Relaxed structures from a DFT study of an N vacancy near the interface of Si3N4 on the polar faces of GaN

They can include metastable forms and reference structures, such as a clean host or a free molecule. Learned potentials proposed many of the starting structures, and made any amorphous part.

A reaction's end (Ga75H23N145Si50, charge +1), relaxed in r2SCAN:
293
Lattice="11.4786 0 0 -0.4415 11.4701 0 -0.2932 -0.2245 23.9293" pbc="T T T"
H 7.264 10.245 0.01
N 10.192 1.23 0.42
N 0.048 6.664 0.511
N 9.165 4.401 0.654
N 1.766 0.312 0.804
N 7.055 1.931 0.768
N 6.144 4.976 0.763
N 3.103 5.753 0.818
N 2.226 8.788 0.811
N 10.563 9.616 0.775
N 4.327 11.079 0.785
N 3.926 2.675 0.864
N 8.32 7.348 0.919
N 5.297 8.08 0.879
N 7.427 10.379 0.997
H 1.179 3.214 1.141
Ga 8.781 2.499 1.244
Ga 11.027 4.803 1.219
Ga 10.148 7.812 1.342
Ga 9.224 10.917 1.306
Ga 6.556 0.254 1.437
Ga 0.361 1.307 1.408
Ga 5.795 3.144 1.395
Ga 4.809 6.288 1.412
Ga 1.798 6.981 1.354
Ga 0.894 10.067 1.382
Ga 3.421 0.859 1.477
H 1.692 2.718 1.519
Ga 7.869 5.557 1.454
Ga 3.95 9.324 1.489
Ga 2.99 4.139 1.629
Ga 7.026 8.597 1.565
N 11.04 4.767 3.198
N 0.382 1.677 3.316
N 8.833 2.476 3.252
N 1.734 7.053 3.332
N 10.137 7.811 3.298
N 9.248 10.906 3.282
N 6.562 0.178 3.39
N 3.499 0.922 3.415
N 5.694 3.237 3.358
N 7.911 5.527 3.369
N 4.845 6.298 3.377
N 3.938 9.34 3.406
N 0.846 10.081 3.35
N 2.644 3.988 3.467
N 7.031 8.59 3.462
Ga 9.268 4.245 3.932
Ga 1.724 0.397 4.015
Ga 10.103 1.203 4
Ga 7.051 1.973 3.964
Ga 0.836 3.473 3.966
Ga 6.141 5.008 4.021
Ga 3.065 5.817 4.039
Ga -0.019 6.545 3.965
Ga 8.382 7.31 4.016
Ga 2.154 8.827 4.024
Ga 10.559 9.608 3.974
Ga 7.479 10.405 4.009
Ga 3.968 2.684 4.073
Ga 5.261 8.066 4.064
Ga 4.38 11.127 4.062
N 10.119 1.199 5.948
N 7.035 1.968 5.926
N 0.838 3.48 5.917
N 9.253 4.254 5.891
N -0.039 6.547 5.919
N 8.367 7.324 5.949
N 10.553 9.623 5.926
N 1.713 0.43 5.964
N 3.936 2.715 5.997
N 6.141 5.012 5.955
N 3.051 5.789 5.97
N 5.251 8.075 5.99
N 2.153 8.85 5.964
N 7.478 10.395 5.953
N 4.369 11.137 5.998
Ga 6.586 0.19 6.606
Ga 3.473 0.937 6.639
Ga 0.403 1.709 6.624
Ga 8.792 2.479 6.578
Ga 5.708 3.226 6.607
Ga 2.6 3.998 6.604
Ga 11.008 4.762 6.577
Ga 7.918 5.529 6.552
Ga 4.819 6.282 6.616
Ga 1.725 7.065 6.598
Ga 10.131 7.847 6.588
Ga 7.03 8.605 6.58
Ga 3.917 9.348 6.618
Ga 0.829 10.123 6.628
Ga 9.239 10.886 6.613
N 8.778 2.484 8.526
N 5.686 3.224 8.547
N 11.012 4.773 8.524
N 7.9 5.548 8.486
N 1.73 7.073 8.531
N 10.128 7.886 8.534
N 7.013 8.614 8.516
N 6.564 0.181 8.559
N 3.462 0.951 8.581
N 0.406 1.714 8.588
N 2.592 4.002 8.553
N 4.808 6.273 8.551
N 3.907 9.342 8.55
N 0.832 10.133 8.589
N 9.231 10.894 8.566
Ga 9.225 4.287 9.125
Ga -0.04 6.584 9.139
Ga 8.352 7.339 9.114
Ga 5.25 8.069 9.146
Ga 10.102 1.214 9.195
Ga 7.012 1.966 9.194
Ga 3.914 2.737 9.223
Ga 0.848 3.5 9.245
Ga 6.15 5.004 9.163
Ga 3.028 5.785 9.201
Ga 2.148 8.844 9.227
Ga 7.459 10.384 9.192
Ga 4.335 11.126 9.183
Ga 1.721 0.427 9.288
Ga 10.56 9.663 9.284
N 9.208 4.334 11.045
N 8.351 7.371 11.027
N 10.071 1.236 11.132
N 6.151 4.978 11.109
N 3.012 5.793 11.143
N -0.053 6.626 11.054
N 5.251 8.039 11.076
N 4.284 11.085 11.114
N 7.002 1.954 11.158
N 3.905 2.75 11.174
N 0.835 3.519 11.236
N 2.152 8.824 11.178
N 7.435 10.388 11.156
N 1.724 0.421 11.263
N 10.561 9.735 11.31
Ga 6.482 0.15 11.721
Ga 8.783 2.56 11.699
Ga 10.968 4.861 11.657
Ga 7.881 5.618 11.713
Ga 4.804 6.244 11.707
Ga 10.096 7.891 11.729
Ga 7.004 8.58 11.701
Ga 5.676 3.212 11.782
Ga 1.681 7.042 11.819
Ga 3.937 9.275 11.753
Ga 3.495 0.956 11.867
Ga 0.358 1.704 11.854
Ga 2.609 4.045 11.927
Ga 9.132 10.994 11.869
Ga 0.933 10.097 12.009
H 3.753 1.117 13.447
H 0.213 1.517 13.39
N 8.944 2.954 13.548
N 6.092 -0.002 13.55
N 10.791 5.203 13.585
N 8.079 5.779 13.627
N 5.009 6.099 13.604
N 9.991 7.824 13.625
N 6.976 8.282 13.59
N 1.396 7.13 13.738
N 4.053 8.681 13.741
N 2.941 4.276 13.802
N 9.016 -0.003 13.932
N 5.57 3.136 13.871
H -0.019 4.54 14.01
N 1.56 9.82 13.954
H 6.54 3.387 14.099
Si 9.146 4.576 14.08
Si 8.393 7.423 14.145
H 4.26 9.619 14.121
Si 5.488 7.61 14.194
Si -0.225 6.842 14.262
Si 4.546 4.65 14.362
H 0.434 2.664 14.454
Si 2.376 8.341 14.479
H 9.314 10.97 14.483
Si 5.588 1.331 14.578
Si 6.951 11.178 14.619
Si 8.825 1.718 14.71
N 0.538 3.402 15.155
Si 0.884 10.604 15.245
N 7.246 1.377 15.28
Si 2.16 3.91 15.27
N 1.51 0.811 15.506
N 9.192 4.333 15.748
N 10.658 10.65 15.669
N 4.64 0.466 15.909
N 10.082 1.841 15.911
N 3.348 2.744 15.859
N 5.68 7.654 15.906
N 8.455 7.867 15.851
N 6.577 10.181 15.931
N -0.402 6.798 16.012
N 4.69 4.837 16.096
Si 10.601 3.464 16.176
N 2.792 8.052 16.169
Si -0.115 0.811 16.272
Si 3.002 1.182 16.291
H 9.029 5.125 16.355
N 1.935 5.264 16.395
Si 7.024 8.594 16.439
Si 9.789 7.594 16.891
Si 4.36 7.935 16.899
N 1.274 10.035 16.889
Si 5.255 10.872 16.918
Si 4.512 3.349 16.992
H 6.395 2.069 17.074
Si 3.426 5.401 17.206
Si 0.484 5.763 17.151
Si -0.378 10.203 17.289
N 4.236 9.584 17.535
N 11.06 4.217 17.618
Si 2.499 9.183 17.6
N 5.67 2.37 17.732
H 6.785 6.059 17.833
N 2.564 1.356 17.944
N 10.282 8.927 17.935
N -0.157 0.321 17.997
N 9.376 6.446 18.084
N 4.043 6.707 18.103
N 6.827 0.131 18.178
N 3.463 4.008 18.21
N 7.07 8.777 18.152
H 1.99 0.625 18.337
H 8.738 2.144 18.623
N 0.585 6.766 18.586
Si 7.903 6.007 18.787
Si 7.351 10.373 18.876
Si 2.64 2.736 18.953
Si 10.034 3.902 19.048
N 9.626 2.217 19.116
Si 5.889 1.285 19.157
N 8.325 4.439 19.332
N 2.086 8.882 19.338
Si 10.349 0.697 19.402
Si 10.543 6.53 19.366
N 8.957 10.689 19.502
Si 10.085 9.312 19.634
Si 6.475 8.14 19.713
Si 4.248 6.295 19.825
Si 1.583 7.298 19.933
N 4.942 -0.048 19.965
N 1.288 3.042 20.024
N 3.778 2.314 20.144
N 10.903 4.995 20.071
N 5.391 4.917 20.18
N 7.47 6.874 20.243
N 2.538 5.886 20.274
N 9.872 7.789 20.314
N 4.869 7.941 20.275
N 6.614 9.77 20.313
N 6.367 2.489 20.38
Si 7.073 4.058 20.421
N 2.099 0.356 20.573
Si 1.104 4.684 20.604
N -0.057 9.912 20.59
Si 1.687 10.093 20.593
Si 3.742 0.758 20.815
Si 4.862 3.382 20.767
Si 4.753 9.751 20.8
N 10.96 0.951 21.137
Si 1.089 1.638 21.128
H -0.422 10.72 21.109
Si 8.662 7.393 21.461
H 0.145 8.281 21.504
N 0.682 7.414 21.551
N 3.112 9.894 21.684
Si 7.232 10.11 21.908
N 8.335 0.299 22.157
N 7.308 4.34 22.16
N 0.741 4.882 22.302
N 8.175 8.764 22.324
Si 9.771 1.276 22.442
N 4.473 3.656 22.429
N 9.513 6.051 22.361
N 5.507 10.167 22.403
H 7.538 0.839 22.518
N 4.022 0.957 22.501
N 10.02 3.05 22.453
H 5.43 6.147 22.595
Si -0.19 6.291 22.621
N 1.559 2.355 22.68
Si 8.904 4.422 22.812
Si 5.75 4.747 22.938
Si 4.028 10.838 22.958
Si 3.393 2.432 23.074
Si 0.219 3.471 23.066
H 1.982 8.574 23.717
H 10.204 9.372 23.682
H 7.97 7.279 23.838
H 5.047 7.914 23.789

A reaction's end (Ga75H23N145Si50, charge +1), relaxed in r2SCAN:
293
Lattice="11.4786 0 0 -0.4415 11.4701 0 -0.2932 -0.2245 23.9293" pbc="T T T"
H 7.353 10.252 0.016
N 10.251 1.281 0.438
H 0.296 4.001 0.418
N 0.024 6.677 0.516
N 9.148 4.419 0.652
N 1.782 0.321 0.809
N 7.057 1.94 0.776
N 6.119 4.966 0.759
N 2.208 8.78 0.825
N 10.566 9.651 0.775
N 4.34 11.063 0.781
N 3.925 2.658 0.859
N 3.027 5.665 0.878
N 8.307 7.354 0.917
N 5.27 8.038 0.89
N 7.463 10.388 1.008
Ga 8.786 2.493 1.26
Ga 10.118 7.882 1.349
Ga 9.268 10.981 1.33
Ga 6.568 0.25 1.429
Ga 0.516 1.516 1.403
H 1.396 2.986 1.365
Ga 5.763 3.138 1.404
Ga 10.821 5.041 1.373
Ga 4.734 6.226 1.421
Ga 1.794 6.971 1.373
Ga 0.893 10.101 1.394
Ga 3.433 0.853 1.476
Ga 7.813 5.571 1.455
Ga 3.942 9.311 1.49
Ga 2.742 3.984 1.601
Ga 7 8.604 1.56
N 8.833 2.483 3.263
N 11.014 4.794 3.252
N 1.721 7.057 3.349
N 10.127 7.824 3.301
N 9.248 10.918 3.299
N 6.562 0.177 3.386
N 3.502 0.921 3.419
N 0.385 1.682 3.356
N 5.692 3.234 3.364
N 7.898 5.531 3.368
N 4.83 6.293 3.381
N 3.933 9.34 3.407
N 0.843 10.087 3.361
N 2.633 3.976 3.5
N 7.02 8.594 3.458
Ga 1.723 0.404 4.022
Ga 10.114 1.209 4.009
Ga 7.046 1.97 3.965
Ga 0.841 3.463 3.99
Ga 9.236 4.244 3.967
Ga 6.123 5.006 4.025
Ga 3.053 5.796 4.027
Ga -0.023 6.579 4.005
Ga 8.368 7.318 4.018
Ga 2.15 8.832 4.03
Ga 10.557 9.626 3.986
Ga 7.478 10.407 4.008
Ga 3.96 2.688 4.075
Ga 5.25 8.061 4.061
Ga 4.379 11.128 4.061
N 7.032 1.969 5.929
N 0.825 3.49 5.94
N 9.241 4.26 5.911
N -0.049 6.558 5.944
N 10.549 9.629 5.936
N 1.712 0.434 5.976
N 10.113 1.205 5.96
N 3.932 2.716 6.005
N 6.134 5.014 5.959
N 3.042 5.791 5.971
N 8.361 7.328 5.951
N 5.246 8.075 5.989
N 2.149 8.854 5.971
N 7.475 10.397 5.954
N 4.367 11.138 6
Ga 6.582 0.191 6.607
Ga 3.472 0.939 6.642
Ga 0.399 1.713 6.632
Ga 8.785 2.478 6.589
Ga 5.702 3.227 6.609
Ga 2.596 4.002 6.606
Ga 11 4.769 6.592
Ga 7.905 5.536 6.561
Ga 4.808 6.284 6.615
Ga 1.726 7.069 6.604
Ga 10.12 7.858 6.6
Ga 7.021 8.609 6.58
Ga 3.915 9.351 6.619
Ga 0.827 10.128 6.635
Ga 9.234 10.892 6.618
N 8.774 2.488 8.535
N 11.006 4.778 8.537
N 7.895 5.553 8.494
N 1.727 7.077 8.538
N 10.123 7.891 8.544
N 7.009 8.617 8.518
N 6.562 0.184 8.562
N 3.46 0.953 8.587
N 0.403 1.716 8.598
N 5.684 3.226 8.551
N 2.589 4.005 8.559
N 4.803 6.276 8.552
N 3.904 9.344 8.552
N 0.829 10.136 8.597
N 9.228 10.898 8.571
Ga 9.219 4.291 9.131
Ga -0.044 6.589 9.143
Ga 8.347 7.343 9.12
Ga 5.247 8.072 9.146
Ga 10.099 1.217 9.199
Ga 7.008 1.968 9.196
Ga 3.911 2.739 9.224
Ga 0.845 3.503 9.248
Ga 6.144 5.007 9.164
Ga 3.025 5.788 9.202
Ga 2.146 8.847 9.229
Ga 7.456 10.386 9.193
Ga 4.333 11.128 9.184
Ga 1.719 0.431 9.292
Ga 10.557 9.668 9.288
N 8.35 7.374 11.031
N 10.07 1.239 11.136
N 9.205 4.337 11.05
N 6.149 4.98 11.111
N 3.011 5.796 11.144
N -0.055 6.63 11.058
N 5.25 8.042 11.077
N 4.283 11.087 11.115
N 7.001 1.956 11.16
N 3.903 2.752 11.175
N 0.833 3.522 11.24
N 2.151 8.827 11.181
N 7.435 10.39 11.157
N 1.724 0.424 11.27
N 10.559 9.739 11.314
Ga 6.481 0.151 11.718
Ga 8.781 2.562 11.7
Ga 10.966 4.863 11.657
Ga 7.877 5.621 11.715
Ga 4.803 6.246 11.705
Ga 10.095 7.894 11.729
Ga 7.002 8.583 11.701
Ga 5.675 3.214 11.78
Ga 1.681 7.045 11.818
Ga 3.937 9.277 11.753
Ga 3.497 0.96 11.867
Ga 0.357 1.707 11.857
Ga 2.608 4.047 11.925
Ga 9.131 10.996 11.87
Ga 0.933 10.099 12.01
H 3.773 1.124 13.45
H 0.208 1.52 13.393
N 6.095 -0.007 13.547
N 8.942 2.955 13.549
N 10.79 5.204 13.586
N 8.078 5.781 13.63
N 5.01 6.101 13.602
N 9.992 7.826 13.626
N 6.977 8.285 13.59
N 1.398 7.128 13.739
N 4.054 8.681 13.742
N 2.945 4.276 13.8
N 9.018 -0.004 13.931
N 5.572 3.137 13.868
H -0.019 4.541 14.008
N 1.562 9.818 13.954
H 6.543 3.385 14.096
Si 9.145 4.577 14.079
Si 8.395 7.425 14.143
H 4.261 9.619 14.121
Si 5.49 7.61 14.191
Si -0.224 6.842 14.259
H 0.437 2.664 14.448
Si 4.55 4.65 14.356
Si 2.378 8.34 14.477
H 9.315 10.97 14.482
Si 5.585 1.328 14.568
Si 6.953 11.176 14.616
Si 8.824 1.717 14.708
N 0.541 3.401 15.152
Si 0.886 10.603 15.243
N 7.244 1.376 15.276
Si 2.164 3.908 15.265
N 1.512 0.81 15.501
N 9.193 4.333 15.747
N 10.66 10.65 15.669
N 8.458 7.869 15.849
N 4.643 0.462 15.904
N 10.083 1.84 15.909
N 3.352 2.742 15.854
N 5.684 7.652 15.904
N 6.579 10.18 15.928
N -0.398 6.799 16.01
N 4.697 4.835 16.09
Si 10.602 3.463 16.169
N 2.794 8.051 16.168
Si -0.112 0.811 16.268
Si 3.008 1.179 16.28
H 9.036 5.127 16.353
N 1.94 5.262 16.394
Si 7.027 8.594 16.435
Si 9.792 7.596 16.886
Si 4.364 7.934 16.895
N 1.277 10.037 16.889
Si 5.258 10.87 16.912
Si 4.521 3.346 16.983
H 6.402 2.064 17.064
Si 0.488 5.762 17.143
Si 3.434 5.398 17.199
Si -0.375 10.204 17.288
N 4.239 9.583 17.531
N 11.062 4.217 17.61
Si 2.503 9.181 17.592
N 5.678 2.367 17.724
H 6.785 6.056 17.826
N 2.574 1.35 17.933
N 10.287 8.926 17.934
N -0.155 0.323 17.996
N 9.376 6.446 18.077
N 4.051 6.704 18.097
N 7.074 8.775 18.149
N 6.836 0.129 18.173
N 3.475 4.006 18.203
H 2.006 0.616 18.329
H 8.73 2.145 18.627
N 0.585 6.763 18.582
Si 7.904 6.005 18.78
Si 2.651 2.731 18.937
Si 7.356 10.37 18.872
Si 10.035 3.9 19.036
Si 5.898 1.281 19.149
N 9.624 2.217 19.11
N 8.328 4.439 19.33
N 2.09 8.875 19.332
Si 10.346 0.696 19.397
Si 10.542 6.529 19.357
N 8.96 10.687 19.501
Si 10.09 9.31 19.632
Si 6.48 8.139 19.708
Si 4.257 6.295 19.815
Si 1.584 7.299 19.924
N 4.953 -0.052 19.956
N 1.289 3.039 19.996
N 3.778 2.308 20.137
N 10.906 4.993 20.059
N 5.393 4.913 20.174
N 7.472 6.87 20.238
N 2.541 5.885 20.258
N 9.875 7.786 20.311
N 4.873 7.938 20.269
N 6.622 9.767 20.311
N 6.369 2.487 20.372
Si 7.074 4.057 20.416
N 2.113 0.34 20.54
Si 1.12 4.694 20.561
N -0.05 9.905 20.59
Si 1.696 10.08 20.587
Si 3.752 0.75 20.805
Si 4.863 3.376 20.758
Si 4.76 9.749 20.796
N 10.964 0.949 21.131
Si 1.101 1.611 21.083
H -0.413 10.712 21.111
Si 8.661 7.392 21.453
H 0.154 8.285 21.508
N 0.684 7.413 21.553
N 3.117 9.887 21.676
Si 7.232 10.102 21.912
N 8.352 0.284 22.186
N 7.307 4.336 22.159
N 0.751 4.888 22.27
N 8.177 8.754 22.323
N 10.023 3.053 22.437
N 4.472 3.647 22.419
N 9.516 6.046 22.35
N 5.51 10.16 22.396
N 4.026 0.945 22.489
Si 9.79 1.257 22.473
H 7.562 0.82 22.569
N 1.557 2.333 22.631
H 5.426 6.137 22.583
Si -0.193 6.288 22.609
Si 8.9 4.43 22.803
Si 0.227 3.43 22.877
Si 5.74 4.739 22.937
Si 4.032 10.827 22.958
Si 3.411 2.416 23.078
H 1.963 8.567 23.731
H 10.208 9.412 23.683
H 7.956 7.29 23.836
H 5.017 7.871 23.8

A reaction's end (Ga75H23N145Si50, charge +1), relaxed in HSE06:
293
Lattice="11.4786 0 0 -0.4415 11.4701 0 -0.2932 -0.2245 23.9293" pbc="T T T"
H 7.269 10.234 0.008
N 10.189 1.227 0.421
N 0.046 6.663 0.505
N 9.166 4.401 0.65
N 1.763 0.315 0.826
N 7.057 1.929 0.785
N 6.145 4.976 0.759
N 3.107 5.759 0.834
N 2.225 8.79 0.817
N 10.563 9.616 0.783
N 4.328 11.077 0.777
N 3.925 2.677 0.861
N 8.323 7.349 0.92
N 5.3 8.082 0.885
N 7.426 10.374 0.993
Ga 8.782 2.499 1.243
H 1.217 3.181 1.161
Ga 11.025 4.806 1.215
Ga 10.15 7.811 1.345
Ga 9.22 10.912 1.309
Ga 6.557 0.249 1.436
Ga 0.35 1.302 1.411
Ga 5.795 3.145 1.393
Ga 7.87 5.557 1.45
Ga 4.814 6.291 1.412
Ga 1.796 6.982 1.354
Ga 0.894 10.067 1.391
Ga 3.426 0.859 1.475
H 1.724 2.689 1.525
Ga 3.951 9.325 1.49
Ga 3.003 4.144 1.632
Ga 7.028 8.595 1.57
N 11.04 4.767 3.196
N 0.381 1.678 3.315
N 8.834 2.477 3.253
N 1.732 7.052 3.334
N 10.137 7.809 3.301
N 9.248 10.906 3.285
N 6.562 0.175 3.39
N 3.502 0.922 3.414
N 5.693 3.237 3.357
N 7.912 5.526 3.366
N 4.846 6.298 3.379
N 3.938 9.34 3.408
N 0.846 10.08 3.357
N 2.645 3.986 3.466
N 7.033 8.589 3.465
Ga 9.268 4.245 3.931
Ga 1.725 0.398 4.013
Ga 10.103 1.203 4.001
Ga 7.051 1.972 3.959
Ga 0.836 3.474 3.965
Ga 6.143 5.007 4.021
Ga 3.066 5.817 4.038
Ga -0.019 6.544 3.967
Ga 8.383 7.308 4.018
Ga 2.155 8.825 4.026
Ga 10.558 9.607 3.977
Ga 7.479 10.404 4.012
Ga 3.969 2.683 4.074
Ga 5.262 8.066 4.066
Ga 4.381 11.127 4.063
N 10.118 1.198 5.948
N 7.035 1.966 5.923
N 0.838 3.48 5.916
N 9.253 4.254 5.891
N -0.04 6.546 5.921
N 10.552 9.622 5.928
N 1.714 0.43 5.963
N 3.936 2.714 5.997
N 6.141 5.011 5.955
N 3.051 5.788 5.969
N 8.367 7.322 5.951
N 5.252 8.073 5.991
N 2.154 8.848 5.965
N 7.478 10.394 5.955
N 4.369 11.135 5.998
Ga 6.586 0.189 6.606
Ga 3.474 0.935 6.639
Ga 0.404 1.709 6.622
Ga 8.791 2.478 6.577
Ga 5.709 3.225 6.606
Ga 2.601 3.997 6.602
Ga 11.008 4.761 6.577
Ga 7.918 5.527 6.553
Ga 4.818 6.28 6.616
Ga 1.725 7.063 6.598
Ga 10.13 7.845 6.589
Ga 7.03 8.604 6.581
Ga 3.918 9.347 6.619
Ga 0.829 10.121 6.626
Ga 9.239 10.885 6.615
N 8.777 2.483 8.526
N 5.687 3.222 8.546
N 11.011 4.772 8.525
N 7.9 5.546 8.488
N 1.729 7.07 8.532
N 10.127 7.883 8.536
N 7.013 8.612 8.519
N 6.565 0.18 8.56
N 3.463 0.948 8.581
N 0.405 1.713 8.585
N 2.592 4.001 8.552
N 4.807 6.271 8.551
N 3.907 9.339 8.552
N 0.831 10.13 8.587
N 9.23 10.892 8.568
Ga 9.224 4.285 9.125
Ga -0.041 6.582 9.14
Ga 8.351 7.337 9.116
Ga 5.25 8.067 9.147
Ga 10.101 1.213 9.192
Ga 7.012 1.964 9.193
Ga 3.914 2.735 9.221
Ga 0.848 3.499 9.242
Ga 6.149 5.002 9.164
Ga 3.028 5.784 9.202
Ga 2.147 8.842 9.225
Ga 7.458 10.382 9.194
Ga 4.336 11.123 9.185
Ga 1.72 0.425 9.283
Ga 10.56 9.66 9.284
N 9.209 4.331 11.046
N 8.35 7.368 11.028
N 10.071 1.234 11.13
N 6.151 4.973 11.11
N 3.012 5.792 11.144
N -0.054 6.623 11.055
N 5.251 8.035 11.078
N 4.287 11.08 11.115
N 7.002 1.953 11.157
N 3.905 2.748 11.172
N 0.836 3.52 11.231
N 2.15 8.822 11.177
N 7.434 10.386 11.16
N 1.722 0.416 11.255
N 10.559 9.731 11.31
Ga 6.481 0.151 11.724
Ga 8.783 2.557 11.699
Ga 10.968 4.857 11.656
Ga 7.881 5.614 11.713
Ga 4.805 6.239 11.71
Ga 10.094 7.887 11.73
Ga 7.003 8.575 11.704
Ga 0.361 1.702 11.844
Ga 5.674 3.208 11.781
Ga 1.679 7.042 11.819
Ga 3.935 9.269 11.751
Ga 3.494 0.951 11.862
Ga 2.611 4.043 11.925
Ga 9.132 10.993 11.864
Ga 0.932 10.095 12.005
H 3.727 1.108 13.444
H 0.221 1.515 13.388
N 8.945 2.952 13.547
N 6.098 0.019 13.556
N 10.794 5.198 13.586
N 8.082 5.772 13.626
N 5.012 6.089 13.606
N 9.985 7.815 13.625
N 6.972 8.271 13.592
N 1.389 7.134 13.738
N 4.049 8.673 13.74
N 2.939 4.277 13.804
N 9.017 0.005 13.939
N 5.566 3.13 13.88
H -0.02 4.537 14.014
N 1.557 9.819 13.954
H 6.534 3.386 14.104
Si 9.152 4.573 14.076
Si 8.39 7.413 14.147
H 4.259 9.606 14.123
Si 5.485 7.601 14.193
Si -0.23 6.837 14.261
Si 4.54 4.644 14.368
H 0.445 2.66 14.469
Si 2.371 8.342 14.479
H 9.313 10.981 14.49
Si 5.601 1.343 14.592
Si 6.953 11.19 14.626
Si 8.832 1.723 14.714
N 0.544 3.403 15.162
Si 0.89 10.606 15.247
N 7.254 1.383 15.292
Si 2.163 3.919 15.276
N 1.517 0.811 15.511
N 9.197 4.329 15.742
N 10.665 10.657 15.668
N 4.646 0.48 15.91
N 10.093 1.844 15.91
N 3.349 2.751 15.859
N 5.678 7.654 15.905
N 8.451 7.864 15.851
N 6.576 10.185 15.93
N -0.408 6.793 16.01
N 4.68 4.839 16.101
Si 10.605 3.467 16.175
N 2.791 8.054 16.169
Si -0.105 0.813 16.273
Si 3.008 1.189 16.292
H 9.031 5.117 16.351
N 1.93 5.267 16.403
Si 7.021 8.596 16.433
Si 9.787 7.593 16.889
Si 4.361 7.94 16.897
N 1.274 10.036 16.887
Si 5.257 10.877 16.917
Si 4.505 3.352 16.997
H 6.383 2.063 17.076
Si 3.42 5.405 17.21
Si 0.473 5.764 17.152
Si -0.377 10.205 17.287
N 4.232 9.588 17.524
N 11.053 4.225 17.616
Si 2.499 9.181 17.594
N 5.659 2.368 17.732
H 6.784 6.069 17.837
N 2.562 1.367 17.942
N 10.281 8.927 17.927
N -0.154 0.322 17.995
N 9.378 6.446 18.084
N 4.041 6.713 18.102
N 7.065 8.783 18.148
N 6.815 0.135 18.178
N 3.465 4.015 18.217
H 1.983 0.638 18.329
N 0.58 6.769 18.582
H 8.732 2.153 18.654
Si 7.906 6.013 18.789
Si 7.346 10.378 18.869
Si 2.644 2.738 18.958
Si 10.034 3.911 19.045
N 9.635 2.225 19.113
Si 5.874 1.292 19.157
N 8.325 4.445 19.335
N 2.088 8.881 19.332
Si 10.353 0.701 19.4
Si 10.543 6.536 19.367
N 8.955 10.695 19.49
Si 10.082 9.318 19.622
Si 6.474 8.144 19.707
Si 4.246 6.301 19.821
Si 1.579 7.3 19.924
N 4.944 -0.046 19.965
N 1.294 3.05 20.026
N 3.785 2.308 20.142
N 10.905 5.001 20.069
N 5.388 4.924 20.19
N 7.468 6.878 20.241
N 2.535 5.892 20.268
N 9.866 7.797 20.31
N 4.869 7.947 20.268
N 6.613 9.774 20.307
N 6.364 2.5 20.372
Si 7.068 4.071 20.42
N 2.097 0.36 20.565
Si 1.105 4.693 20.6
N -0.054 9.917 20.571
Si 1.688 10.096 20.579
Si 3.74 0.751 20.817
Si 4.863 3.381 20.767
Si 4.755 9.758 20.792
N 10.964 0.953 21.135
Si 1.092 1.645 21.125
H -0.417 10.723 21.092
N 0.67 7.41 21.533
Si 8.658 7.397 21.456
H 0.129 8.273 21.478
N 3.115 9.909 21.67
Si 7.233 10.11 21.901
N 8.342 0.295 22.156
N 7.308 4.342 22.158
N 0.74 4.883 22.297
N 8.168 8.762 22.321
Si 9.775 1.275 22.442
N 4.473 3.652 22.428
N 9.509 6.052 22.356
N 5.508 10.17 22.393
H 7.544 0.839 22.5
N 4.017 0.957 22.501
N 10.02 3.046 22.455
H 5.422 6.143 22.593
Si -0.197 6.286 22.61
N 1.56 2.357 22.679
Si 8.906 4.42 22.808
Si 5.749 4.744 22.932
Si 4.031 10.84 22.95
Si 3.389 2.432 23.07
Si 0.218 3.473 23.064
H 1.978 8.579 23.726
H 10.208 9.372 23.693
H 7.978 7.285 23.841
H 5.052 7.916 23.797
